Relaxed structures from a DFT study of EtSH adsorbed on bare Cu2O(111)

They can include metastable forms and reference structures, such as a clean host or a free molecule. Learned potentials proposed many of the starting structures, and made any amorphous part.

A slab (C2Cu64H6O32S), relaxed in r2SCAN+rVV10 with the first 48 atoms held:
105
Lattice="11.9648 0 0 -5.9824 10.3618 0 0 0 30" pbc="T T F"
O 3.5 1.739 5
O 9.482 1.739 5
O 0.509 6.92 5
O 6.491 6.92 5
Cu -1.04 2.603 5.627
Cu 4.942 2.603 5.627
Cu -4.031 7.784 5.627
Cu 1.951 7.784 5.627
Cu 3.378 0.077 5.687
Cu 9.361 0.077 5.687
Cu 2.124 2.662 5.716
Cu 8.107 2.662 5.716
Cu 0.387 5.258 5.687
Cu 6.369 5.258 5.687
Cu -0.867 7.843 5.716
Cu 5.116 7.843 5.716
O 0.505 3.472 6.111
O 6.487 3.472 6.111
O -2.486 8.653 6.111
O 3.496 8.653 6.111
Cu -2.011 4.684 6.224
Cu 3.971 4.684 6.224
Cu -5.002 9.865 6.224
Cu 0.98 9.865 6.224
O -0.15 0.395 7.472
O 5.833 0.395 7.472
O -3.141 5.576 7.472
O 2.841 5.576 7.472
Cu 0.05 3.676 7.914
Cu 6.032 3.676 7.914
Cu -2.941 8.857 7.914
Cu 3.041 8.857 7.914
Cu 1.334 1.229 8.211
Cu 4.325 1.218 8.158
Cu 7.316 1.229 8.211
Cu 10.307 1.218 8.158
Cu -1.658 6.41 8.211
Cu 1.334 6.399 8.158
Cu 4.325 6.41 8.211
Cu 7.316 6.399 8.158
Cu 2.772 3.872 8.253
Cu 8.754 3.872 8.253
Cu -0.219 9.053 8.253
Cu 5.763 9.053 8.253
O 2.842 2.11 8.836
O 8.824 2.11 8.836
O -0.149 7.291 8.836
O 5.833 7.291 8.836
O -0.247 3.797 9.736
O 5.744 3.805 9.741
O -3.248 8.889 9.742
O 2.744 9.014 9.739
Cu 1.256 4.726 10.307
Cu -1.745 9.847 10.27
Cu -4.729 9.858 10.289
Cu -0.221 2.079 10.436
Cu 5.735 2.085 10.438
Cu 4.263 4.729 10.352
Cu 2.763 7.293 10.425
Cu 1.258 9.899 10.41
Cu 4.247 9.87 10.42
Cu -1.739 4.604 10.478
Cu 7.253 4.612 10.469
Cu -3.221 7.173 10.452
Cu 2.797 1.767 10.658
Cu 8.763 2.013 10.662
Cu -0.173 7.052 10.667
Cu 5.757 7.092 10.665
O 2.756 5.56 11.046
O 5.702 0.349 11.056
O 11.752 0.348 11.073
O 8.746 5.466 11.191
Cu 2.673 4.158 12.326
O 2.801 1.194 12.445
Cu -0.571 9.441 12.422
O 8.713 1.945 12.497
O -0.103 6.673 12.492
O 5.644 6.816 12.498
Cu 6.165 9.547 12.51
Cu 8.699 0.12 12.752
Cu 7.064 2.722 12.79
Cu 10.388 2.664 12.797
Cu 0.073 4.859 12.835
Cu 5.501 5.003 12.827
Cu 1.301 7.835 12.8
Cu 4.201 7.93 12.784
Cu 1.367 2.241 12.939
Cu 4.168 2.34 12.921
Cu 8.573 5.001 12.986
Cu -1.689 7.434 13.029
Cu -3.189 9.784 12.974
Cu 7.255 7.502 13.051
O 2.723 8.788 13.362
O -0.018 3.201 13.543
O 5.527 3.34 13.529
O -3.179 8.145 13.759
S 8.412 4.468 15.062
H -0.952 5.875 15.118
H 7.097 4.708 15.255
H -3.218 6.77 15.708
C -1.362 5.726 16.122
C -2.874 5.819 16.114
H -1.015 4.756 16.48
H -0.952 6.505 16.766
H 8.671 5.659 17.108

A slab (C2Cu64H6O32S), relaxed in r2SCAN+rVV10 with the first 48 atoms held:
105
Lattice="11.9648 0 0 -5.9824 10.3618 0 0 0 30" pbc="T T F"
O 3.5 1.739 5
O 9.482 1.739 5
O 0.509 6.92 5
O 6.491 6.92 5
Cu -1.04 2.603 5.627
Cu 4.942 2.603 5.627
Cu -4.031 7.784 5.627
Cu 1.951 7.784 5.627
Cu 3.378 0.077 5.687
Cu 9.361 0.077 5.687
Cu 2.124 2.662 5.716
Cu 8.107 2.662 5.716
Cu 0.387 5.258 5.687
Cu 6.369 5.258 5.687
Cu -0.867 7.843 5.716
Cu 5.116 7.843 5.716
O 0.505 3.472 6.111
O 6.487 3.472 6.111
O -2.486 8.653 6.111
O 3.496 8.653 6.111
Cu -2.011 4.684 6.224
Cu 3.971 4.684 6.224
Cu -5.002 9.865 6.224
Cu 0.98 9.865 6.224
O -0.15 0.395 7.472
O 5.833 0.395 7.472
O -3.141 5.576 7.472
O 2.841 5.576 7.472
Cu 0.05 3.676 7.914
Cu 6.032 3.676 7.914
Cu -2.941 8.857 7.914
Cu 3.041 8.857 7.914
Cu 1.334 1.229 8.211
Cu 4.325 1.218 8.158
Cu 7.316 1.229 8.211
Cu 10.307 1.218 8.158
Cu -1.658 6.41 8.211
Cu 1.334 6.399 8.158
Cu 4.325 6.41 8.211
Cu 7.316 6.399 8.158
Cu 2.772 3.872 8.253
Cu 8.754 3.872 8.253
Cu -0.219 9.053 8.253
Cu 5.763 9.053 8.253
O 2.842 2.11 8.836
O 8.824 2.11 8.836
O -0.149 7.291 8.836
O 5.833 7.291 8.836
O -0.248 3.716 9.746
O 5.728 3.826 9.737
O -3.24 9.008 9.737
O 2.734 8.979 9.736
Cu -1.725 4.683 10.3
Cu 1.264 4.661 10.275
Cu 1.247 9.933 10.3
Cu 5.741 2.108 10.432
Cu 4.242 4.683 10.443
Cu 7.229 4.72 10.372
Cu -3.203 7.289 10.432
Cu 2.748 7.257 10.426
Cu -1.753 9.909 10.373
Cu -0.25 1.998 10.453
Cu -4.732 9.823 10.478
Cu 4.247 9.774 10.461
Cu 8.708 1.848 10.668
Cu 2.747 1.965 10.662
Cu -0.25 6.975 10.661
Cu 5.806 7.192 10.662
O -3.204 5.548 11.033
O 5.726 0.382 11.074
O 2.721 5.529 11.075
O 11.703 0.286 11.178
Cu -0.038 9.344 12.335
Cu 8.919 4.248 12.389
O 8.535 1.416 12.482
O 2.704 1.815 12.506
O -0.352 6.449 12.459
O 5.815 7.112 12.497
Cu 2.15 4.565 12.603
Cu 5.827 5.283 12.747
Cu 2.828 -0.001 12.803
Cu 7.146 2.593 12.803
Cu 4.211 2.852 12.776
Cu 4.122 7.797 12.771
Cu -4.555 7.997 12.764
Cu -1.696 7.645 12.868
Cu 2.451 9.971 12.88
Cu -0.402 4.689 13.009
Cu 1.151 7.384 12.979
Cu 5.745 10.263 13.001
Cu 10.058 2.272 13.056
Cu 1.081 2.471 13.052
O 5.753 3.592 13.357
O -3.031 8.686 13.462
O 2.575 8.302 13.569
O -0.459 3.053 13.788
H 4.991 8.741 15.134
S 5.42 10.022 15.117
H 1.949 1.227 15.211
H -4.324 9.108 15.38
C -4.937 9.78 15.981
C 1.722 0.76 16.174
H 2.668 0.612 16.696
H 1.107 1.451 16.751
H -5.186 9.312 16.934

A slab (C2Cu64H6O32S), relaxed in r2SCAN+rVV10 with the first 48 atoms held:
105
Lattice="11.9648 0 0 -5.9824 10.3618 0 0 0 30" pbc="T T F"
O 3.5 1.739 5
O 9.482 1.739 5
O 0.509 6.92 5
O 6.491 6.92 5
Cu -1.04 2.603 5.627
Cu 4.942 2.603 5.627
Cu -4.031 7.784 5.627
Cu 1.951 7.784 5.627
Cu 3.378 0.077 5.687
Cu 9.361 0.077 5.687
Cu 2.124 2.662 5.716
Cu 8.107 2.662 5.716
Cu 0.387 5.258 5.687
Cu 6.369 5.258 5.687
Cu -0.867 7.843 5.716
Cu 5.116 7.843 5.716
O 0.505 3.472 6.111
O 6.487 3.472 6.111
O -2.486 8.653 6.111
O 3.496 8.653 6.111
Cu -2.011 4.684 6.224
Cu 3.971 4.684 6.224
Cu -5.002 9.865 6.224
Cu 0.98 9.865 6.224
O -0.15 0.395 7.472
O 5.833 0.395 7.472
O -3.141 5.576 7.472
O 2.841 5.576 7.472
Cu 0.05 3.676 7.914
Cu 6.032 3.676 7.914
Cu -2.941 8.857 7.914
Cu 3.041 8.857 7.914
Cu 1.334 1.229 8.211
Cu 4.325 1.218 8.158
Cu 7.316 1.229 8.211
Cu 10.307 1.218 8.158
Cu -1.658 6.41 8.211
Cu 1.334 6.399 8.158
Cu 4.325 6.41 8.211
Cu 7.316 6.399 8.158
Cu 2.772 3.872 8.253
Cu 8.754 3.872 8.253
Cu -0.219 9.053 8.253
Cu 5.763 9.053 8.253
O 2.842 2.11 8.836
O 8.824 2.11 8.836
O -0.149 7.291 8.836
O 5.833 7.291 8.836
O -0.252 3.736 9.747
O 5.715 3.827 9.731
O -3.223 8.945 9.74
O 2.777 9.048 9.742
Cu -1.761 4.662 10.3
Cu 1.244 4.681 10.303
Cu -1.717 9.895 10.279
Cu 5.753 2.114 10.435
Cu 7.222 4.64 10.449
Cu 4.245 4.765 10.355
Cu -3.235 7.219 10.414
Cu 2.763 7.327 10.436
Cu 1.294 9.936 10.393
Cu -0.2 2.021 10.455
Cu -4.707 9.775 10.463
Cu 4.288 9.852 10.474
Cu 2.827 1.815 10.664
Cu 8.804 2.053 10.669
Cu -0.099 7.025 10.67
Cu 5.743 7.181 10.662
O 2.71 5.58 11.019
O 5.753 0.382 11.054
O 8.73 5.501 11.089
O -0.174 0.31 11.179
Cu 2.677 4.269 12.376
Cu -0.455 9.395 12.362
O 2.903 1.335 12.473
O 8.796 2.032 12.515
O 0.029 6.576 12.486
O 5.65 7.078 12.496
Cu -2.42 4.897 12.692
Cu 4.105 8.06 12.727
Cu 8.725 0.21 12.808
Cu 4.277 2.517 12.839
Cu 7.192 2.913 12.76
Cu 5.558 5.25 12.759
Cu 7.35 7.725 12.802
Cu -2.934 9.883 12.845
Cu 1.328 7.82 12.879
Cu 11.558 0.036 13.004
Cu 1.432 2.309 13.016
Cu -1.533 2.668 13.049
Cu 0.048 4.817 13.04
Cu -1.555 7.374 12.994
O 5.626 3.562 13.39
O 2.655 8.886 13.449
O -3.039 8.215 13.553
O 0.045 3.168 13.778
H 2.177 0.702 15.094
S 5.321 10.241 15.132
H 4.558 9.125 15.168
H -4.744 8.75 15.3
C -5.125 9.562 15.92
C 1.878 0.309 16.07
H -3.209 10.277 16.553
H 1.492 1.137 16.665
H 6.521 9.172 16.887

A slab (C2Cu64H6O32S), relaxed in r2SCAN+rVV10 with the first 48 atoms held:
105
Lattice="11.9648 0 0 -5.9824 10.3618 0 0 0 30" pbc="T T F"
O 3.5 1.739 5
O 9.482 1.739 5
O 0.509 6.92 5
O 6.491 6.92 5
Cu -1.04 2.603 5.627
Cu 4.942 2.603 5.627
Cu -4.031 7.784 5.627
Cu 1.951 7.784 5.627
Cu 3.378 0.077 5.687
Cu 9.361 0.077 5.687
Cu 2.124 2.662 5.716
Cu 8.107 2.662 5.716
Cu 0.387 5.258 5.687
Cu 6.369 5.258 5.687
Cu -0.867 7.843 5.716
Cu 5.116 7.843 5.716
O 0.505 3.472 6.111
O 6.487 3.472 6.111
O -2.486 8.653 6.111
O 3.496 8.653 6.111
Cu -2.011 4.684 6.224
Cu 3.971 4.684 6.224
Cu -5.002 9.865 6.224
Cu 0.98 9.865 6.224
O -0.15 0.395 7.472
O 5.833 0.395 7.472
O -3.141 5.576 7.472
O 2.841 5.576 7.472
Cu 0.05 3.676 7.914
Cu 6.032 3.676 7.914
Cu -2.941 8.857 7.914
Cu 3.041 8.857 7.914
Cu 1.334 1.229 8.211
Cu 4.325 1.218 8.158
Cu 7.316 1.229 8.211
Cu 10.307 1.218 8.158
Cu -1.658 6.41 8.211
Cu 1.334 6.399 8.158
Cu 4.325 6.41 8.211
Cu 7.316 6.399 8.158
Cu 2.772 3.872 8.253
Cu 8.754 3.872 8.253
Cu -0.219 9.053 8.253
Cu 5.763 9.053 8.253
O 2.842 2.11 8.836
O 8.824 2.11 8.836
O -0.149 7.291 8.836
O 5.833 7.291 8.836
O -0.239 3.805 9.739
O 5.725 3.811 9.736
O -3.247 8.871 9.746
O 2.751 9.028 9.739
Cu 1.26 4.728 10.327
Cu 4.25 4.747 10.346
Cu -1.747 9.834 10.276
Cu -4.722 9.855 10.288
Cu -0.207 2.086 10.433
Cu 5.724 2.093 10.432
Cu 2.768 7.309 10.428
Cu 1.26 9.902 10.413
Cu 4.255 9.886 10.415
Cu -1.736 4.603 10.48
Cu 7.237 4.601 10.468
Cu -3.227 7.152 10.459
Cu 2.781 1.766 10.656
Cu 8.757 2.025 10.659
Cu -0.166 7.074 10.667
Cu 5.762 7.08 10.667
O 5.699 0.355 11.044
O -0.204 0.358 11.073
O 2.748 5.58 11.056
O 8.733 5.438 11.19
O 2.757 1.21 12.447
Cu 2.746 4.191 12.35
O 8.712 1.981 12.492
O -0.086 6.747 12.497
O 5.645 6.779 12.499
Cu -0.58 9.511 12.462
Cu 6.155 9.53 12.491
Cu 8.719 0.151 12.743
Cu 7.061 2.746 12.794
Cu 10.37 2.743 12.772
Cu 0.054 4.939 12.849
Cu 1.327 7.9 12.798
Cu 4.223 7.919 12.791
Cu 1.349 2.303 12.922
Cu 4.15 2.318 12.93
Cu 5.469 4.973 12.857
Cu 8.663 5.029 13.011
Cu -1.681 7.485 13.026
Cu 7.246 7.494 13.048
Cu -3.209 9.801 12.98
O 2.77 8.825 13.36
O -0.033 3.27 13.531
O 5.511 3.306 13.541
O -3.191 8.156 13.752
H 8.667 2.14 15.011
S 8.51 5.096 15.155
H -1.433 3.787 15.385
H -2.691 6.188 15.375
C 8.884 2.515 16.013
C 9.603 3.848 15.955
H 9.523 1.785 16.512
H 7.945 2.589 16.563
H -2.16 4.24 16.952
